Relaxed structures: P63/mmc InGaO3(0001) on P63/mmc K3Sb(0001)

6 cells of InGaO3(0001) on 2 of K3Sb(0001), with [01-10] along [11-20]; the film is strained by +4.8% and +4.8% in the plane and −4.4% along its normal. The learned potential PET-MAD placed the film on the substrate, for up to three pairs of terminations. DFT then relaxed up to 6 Å on each side of the interface, with the rest of the substrate held and the rest of the film rigid, and the same atoms of each slab alone.

The strained slab of P63/mmc InGaO3(0001) alone (18 Ga, 18 In and 54 O atoms), relaxed in r2SCAN+rVV10:
90
Lattice="6.0301 0 0 0 10.4444 0 0 0 32" pbc="T T F"
O 4.993 0.566 6.793
O 4.993 4.047 6.793
O 4.993 7.529 6.793
Ga 4.951 2.307 7.407
Ga 4.95 5.788 7.407
Ga 4.95 9.27 7.407
O 4.727 2.307 9.2
O 4.727 5.789 9.2
O 4.727 9.27 9.2
O 1.643 0.567 9.338
O 1.643 4.048 9.338
O 1.643 7.53 9.338
In 2.608 2.308 10.228
In 2.607 5.789 10.228
In 2.607 9.271 10.228
In 5.736 0.567 10.334
In 5.736 4.048 10.334
In 5.736 7.53 10.334
O 3.721 0.567 11.197
O 3.721 4.048 11.197
O 3.721 7.53 11.197
O 0.62 2.308 11.256
O 0.62 5.789 11.256
O 0.62 9.271 11.256
Ga 3.682 0.567 13.129
O 5.692 0.567 13.13
Ga 0.667 2.308 13.129
O 2.678 2.308 13.13
Ga 3.682 4.049 13.129
O 5.692 4.048 13.13
Ga 0.667 5.79 13.129
O 2.678 5.789 13.13
Ga 3.682 7.53 13.129
O 5.692 7.53 13.13
Ga 0.667 9.271 13.129
O 2.678 9.271 13.13
O 3.683 0.567 15.036
O 0.668 2.307 15.036
O 3.683 4.048 15.036
O 0.668 5.789 15.036
O 3.683 7.529 15.036
O 0.668 9.27 15.036
In 5.694 0.566 16.002
In 2.679 2.307 16.002
In 5.694 4.048 16.002
In 2.679 5.788 16.002
In 5.694 7.529 16.002
In 2.679 9.27 16.002
O 1.675 0.564 16.969
O 4.69 2.305 16.969
O 1.675 4.046 16.969
O 4.69 5.786 16.969
O 1.675 7.527 16.969
O 4.69 9.268 16.969
Ga 1.673 0.566 18.875
O 5.694 0.565 18.876
O 2.678 2.306 18.876
Ga 4.688 2.307 18.875
Ga 1.673 4.047 18.875
O 5.694 4.046 18.876
O 2.678 5.787 18.876
Ga 4.688 5.788 18.875
Ga 1.673 7.529 18.875
O 5.694 7.528 18.876
O 2.678 9.269 18.876
Ga 4.688 9.27 18.875
O 1.718 0.567 20.753
O 4.651 2.305 20.811
O 1.718 4.048 20.753
O 4.651 5.787 20.811
O 1.718 7.53 20.753
O 4.651 9.268 20.811
In 2.635 2.308 21.678
In 2.635 5.789 21.678
In 2.635 9.271 21.678
In 5.761 0.567 21.785
In 5.761 4.048 21.785
In 5.761 7.53 21.785
O 0.695 2.308 22.666
O 0.695 5.789 22.666
O 0.695 9.271 22.666
O 3.642 0.568 22.812
O 3.642 4.049 22.812
O 3.642 7.531 22.812
Ga 3.412 0.566 24.612
Ga 3.412 4.047 24.612
Ga 3.412 7.529 24.612
O 3.364 2.305 25.234
O 3.364 5.787 25.234
O 3.364 9.268 25.234
